Relaxed surfaces of Mo3TaAu2 (P21/m)

Miller indices refer to the conventional cell with roughly a = 4.5 Å, b = 3.2 Å, c = 13.8 Å, beta = 92.3°. A slab's termination, or an adsorbate's site, needn't be the most stable one. Unless it was free, the lattice is the bulk crystal's, which may come from another functional.

A (001) slab (4 Au, 6 Mo and 2 Ta atoms), relaxed in r2SCAN:
12
Lattice="3.2186 0 0 0 4.5141 0 0 0 26.1445" pbc="T T F"
Au 2.414 0.424 7.458
Au 0.805 2.686 7.475
Ta 0.805 0.001 9.74
Mo 2.414 2.239 9.817
Mo 0.805 2.257 11.95
Mo 2.414 4.51 12.002
Mo 0.805 0.004 14.143
Mo 2.414 2.258 14.194
Mo 0.805 2.276 16.327
Ta 2.414 4.514 16.404
Au 2.414 1.828 18.669
Au 0.805 4.09 18.686
